Relaxed structures: Fm-3m CaO(100) on Pnma GeSe(100)

6 cells of CaO(100) on 4 of GeSe(100), with [03-1] along [010]; the film is strained by +4.5% and −3.9% in the plane and +0.1% along its normal. The learned potential PET-MAD placed the film on the substrate, for up to three pairs of terminations. DFT then relaxed up to 6 Å on each side of the interface, with the rest of the substrate held and the rest of the film rigid, and the same atoms of each slab alone.

The interface (48 Ca, 40 Ge, 48 O and 40 Se atoms), relaxed in r2SCAN+rVV10:
176
Lattice="-7.5709 0 0 -3.7854 -9.1422 0 0 0 57.6" pbc="T T F"
Ge -8.523 -6.323 6.618
Ge -4.737 -6.323 6.618
Ge -4.737 -1.752 6.618
Ge -0.952 -1.752 6.618
Se -6.628 -4.606 6.83
Se -2.842 -4.606 6.83
Se -6.628 -0.035 6.83
Se -2.842 -0.035 6.83
Se -8.519 -6.88 9.091
Se -4.734 -6.88 9.091
Se -8.519 -2.309 9.091
Se -4.734 -2.309 9.091
Ge -10.412 -8.59 9.306
Ge -6.627 -8.59 9.306
Ge -6.627 -4.019 9.306
Ge -2.841 -4.019 9.306
Ge -8.517 -5.103 12.134
Ge -4.732 -5.103 12.134
Ge -4.732 -0.531 12.134
Ge -0.946 -0.531 12.134
Se -6.624 -6.805 12.402
Se -2.839 -6.805 12.402
Se -6.624 -2.234 12.402
Se -2.839 -2.234 12.402
Se -8.517 -9.091 14.63
Se -4.732 -9.091 14.63
Se -8.517 -4.519 14.63
Se -4.732 -4.519 14.63
Ge -10.41 -7.388 14.898
Ge -6.625 -7.388 14.898
Ge -6.624 -2.817 14.898
Ge -2.839 -2.817 14.898
Ge -8.517 -6.325 17.586
Ge -4.732 -6.325 17.586
Ge -4.732 -1.754 17.586
Ge -0.946 -1.754 17.586
Se -6.625 -4.623 17.854
Se -2.839 -4.623 17.854
Se -6.624 -0.052 17.854
Se -2.839 -0.052 17.854
Se -8.517 -6.908 20.083
Se -4.732 -6.908 20.083
Se -8.517 -2.337 20.083
Se -4.732 -2.337 20.083
Ge -10.41 -8.611 20.35
Ge -6.625 -8.611 20.35
Ge -6.625 -4.04 20.35
Ge -2.839 -4.04 20.35
Ge -8.517 -5.103 23.038
Ge -4.732 -5.103 23.038
Ge -4.732 -0.531 23.038
Ge -0.946 -0.531 23.038
Se -6.624 -6.805 23.306
Se -2.839 -6.805 23.306
Se -6.624 -2.234 23.306
Se -2.839 -2.234 23.306
Se -8.517 -9.091 25.535
Se -4.732 -9.091 25.535
Se -8.517 -4.519 25.535
Se -4.732 -4.519 25.535
Ge -10.41 -7.388 25.803
Ge -6.625 -7.388 25.803
Ge -6.624 -2.817 25.803
Ge -2.839 -2.817 25.803
Ge -8.604 -6.196 28.459
Ge -4.72 -6.174 28.487
Se -2.879 -4.543 28.722
Ge -4.773 -1.855 28.725
Ge -1.062 -1.845 28.7
Se -6.678 -4.494 28.8
Se -6.683 -0.112 28.839
Se -2.909 -0.084 28.798
Se -8.533 -6.855 30.983
Se -4.772 -6.872 31.029
Ge -6.654 -8.589 31.184
Ge -10.425 -8.53 31.217
Se -1.045 -2.281 31.227
Ge -6.743 -4.017 31.268
Se -4.835 -2.32 31.282
Ge -2.936 -4.071 31.919
O -2.934 -3.863 33.806
Ca -3.991 -6.4 34.193
Ca -8.228 -4.757 34.242
Ca -1.962 -1.557 34.178
Ca -7.117 -7.793 34.287
Ca -5.23 -3.165 34.277
Ca -6.408 -0.182 34.273
O -4.86 -8.54 34.372
O -9.304 -6.991 34.372
O -6.095 -5.483 34.379
O -7.377 -2.466 34.379
O -4.21 -0.906 34.406
Ca -9.289 -7.017 36.647
O -3.903 -6.213 36.627
O -8.354 -4.719 36.614
O -5.14 -3.215 36.63
O -2.026 -1.719 36.635
Ca -4.861 -8.545 36.662
O -7.065 -7.769 36.663
Ca -6.112 -5.496 36.656
Ca -2.958 -3.963 36.68
Ca -7.39 -2.442 36.655
Ca -4.218 -0.915 36.662
O -6.445 -0.165 36.665
O -4.858 -8.538 39.038
Ca -7.066 -7.776 39.038
O -9.274 -7.014 39.038
Ca -3.912 -6.253 39.038
O -6.12 -5.491 39.038
Ca -8.328 -4.729 39.038
O -2.965 -3.967 39.038
Ca -5.173 -3.205 39.038
O -7.381 -2.443 39.038
Ca -2.019 -1.682 39.038
O -4.227 -0.92 39.038
Ca -6.435 -0.158 39.038
Ca -4.858 -8.538 41.436
O -7.066 -7.776 41.436
Ca -9.274 -7.014 41.436
O -3.912 -6.253 41.436
Ca -6.12 -5.491 41.436
O -8.328 -4.729 41.436
Ca -2.965 -3.967 41.436
O -5.173 -3.205 41.436
Ca -7.381 -2.443 41.436
O -2.019 -1.682 41.436
Ca -4.227 -0.92 41.436
O -6.435 -0.158 41.436
O -4.858 -8.538 43.834
Ca -7.066 -7.776 43.834
O -9.274 -7.014 43.834
Ca -3.912 -6.253 43.834
O -6.12 -5.491 43.834
Ca -8.328 -4.729 43.834
O -2.965 -3.967 43.834
Ca -5.173 -3.205 43.834
O -7.381 -2.443 43.834
Ca -2.019 -1.682 43.834
O -4.227 -0.92 43.834
Ca -6.435 -0.158 43.834
Ca -4.858 -8.538 46.232
O -7.066 -7.776 46.232
Ca -9.274 -7.014 46.232
O -3.912 -6.253 46.232
Ca -6.12 -5.491 46.232
O -8.328 -4.729 46.232
Ca -2.965 -3.967 46.232
O -5.173 -3.205 46.232
Ca -7.381 -2.443 46.232
O -2.019 -1.682 46.232
Ca -4.227 -0.92 46.232
O -6.435 -0.158 46.232
O -4.859 -8.54 48.61
Ca -7.066 -7.775 48.619
O -9.275 -7.016 48.61
Ca -3.911 -6.251 48.619
O -6.121 -5.493 48.61
Ca -8.327 -4.728 48.619
O -2.966 -3.969 48.61
Ca -5.173 -3.204 48.619
O -7.383 -2.445 48.61
Ca -2.018 -1.68 48.619
O -4.228 -0.922 48.61
Ca -6.435 -0.157 48.619
O -7.067 -7.78 50.948
O -3.912 -6.256 50.948
O -8.329 -4.732 50.948
O -5.174 -3.209 50.948
O -2.02 -1.685 50.948
O -6.436 -0.161 50.948
Ca -4.857 -8.541 50.98
Ca -9.273 -7.017 50.98
Ca -6.119 -5.493 50.98
Ca -2.964 -3.97 50.98
Ca -7.381 -2.446 50.98
Ca -4.226 -0.922 50.98

The strained slab of Fm-3m CaO(100) alone (48 Ca and 48 O atoms), relaxed in r2SCAN+rVV10:
96
Lattice="-7.5709 0 0 -3.7854 -9.1422 0 0 0 30.24" pbc="T T F"
O -4.872 -8.549 6.805
Ca -7.08 -7.787 6.784
O -9.289 -7.025 6.805
Ca -3.926 -6.263 6.784
O -6.134 -5.502 6.805
Ca -8.342 -4.739 6.784
O -2.98 -3.978 6.805
Ca -5.188 -3.216 6.784
O -7.396 -2.454 6.805
Ca -2.033 -1.692 6.784
O -4.241 -0.931 6.805
Ca -6.449 -0.168 6.784
Ca -4.872 -8.549 9.14
O -7.08 -7.786 9.13
Ca -9.289 -7.025 9.14
O -3.926 -6.263 9.13
Ca -6.134 -5.502 9.14
O -8.342 -4.739 9.13
Ca -2.98 -3.978 9.14
O -5.188 -3.215 9.13
Ca -7.396 -2.454 9.14
O -2.033 -1.692 9.13
Ca -4.241 -0.93 9.14
O -6.449 -0.168 9.13
O -4.872 -8.548 11.523
Ca -7.08 -7.786 11.523
O -9.289 -7.024 11.523
Ca -3.926 -6.262 11.523
O -6.134 -5.5 11.523
Ca -8.342 -4.739 11.523
O -2.979 -3.977 11.523
Ca -5.188 -3.215 11.523
O -7.396 -2.453 11.523
Ca -2.033 -1.691 11.523
O -4.241 -0.929 11.523
Ca -6.45 -0.167 11.523
Ca -4.872 -8.548 13.922
O -7.08 -7.786 13.922
Ca -9.289 -7.024 13.922
O -3.926 -6.262 13.922
Ca -6.134 -5.5 13.922
O -8.342 -4.739 13.922
Ca -2.979 -3.977 13.922
O -5.188 -3.215 13.922
Ca -7.396 -2.453 13.922
O -2.033 -1.691 13.922
Ca -4.241 -0.929 13.922
O -6.45 -0.167 13.922
O -4.872 -8.548 16.32
Ca -7.08 -7.786 16.32
O -9.289 -7.024 16.32
Ca -3.926 -6.262 16.32
O -6.134 -5.5 16.32
Ca -8.342 -4.739 16.32
O -2.979 -3.977 16.32
Ca -5.188 -3.215 16.32
O -7.396 -2.453 16.32
Ca -2.033 -1.691 16.32
O -4.241 -0.929 16.32
Ca -6.45 -0.167 16.32
Ca -4.872 -8.548 18.718
O -7.08 -7.786 18.718
Ca -9.289 -7.024 18.718
O -3.926 -6.262 18.718
Ca -6.134 -5.5 18.718
O -8.342 -4.739 18.718
Ca -2.979 -3.977 18.718
O -5.188 -3.215 18.718
Ca -7.396 -2.453 18.718
O -2.033 -1.691 18.718
Ca -4.241 -0.929 18.718
O -6.45 -0.167 18.718
O -4.873 -8.55 21.096
Ca -7.08 -7.785 21.105
O -9.29 -7.026 21.096
Ca -3.925 -6.261 21.105
O -6.135 -5.502 21.096
Ca -8.342 -4.737 21.105
O -2.981 -3.979 21.096
Ca -5.187 -3.213 21.105
O -7.397 -2.455 21.096
Ca -2.033 -1.69 21.105
O -4.242 -0.931 21.096
Ca -6.449 -0.166 21.105
O -7.081 -7.789 23.434
O -3.927 -6.266 23.434
O -8.343 -4.742 23.434
O -5.189 -3.218 23.434
O -2.034 -1.695 23.434
O -6.45 -0.171 23.434
Ca -4.872 -8.55 23.465
Ca -9.288 -7.027 23.465
Ca -6.133 -5.503 23.465
Ca -2.979 -3.979 23.465
Ca -7.395 -2.455 23.465
Ca -4.241 -0.932 23.465
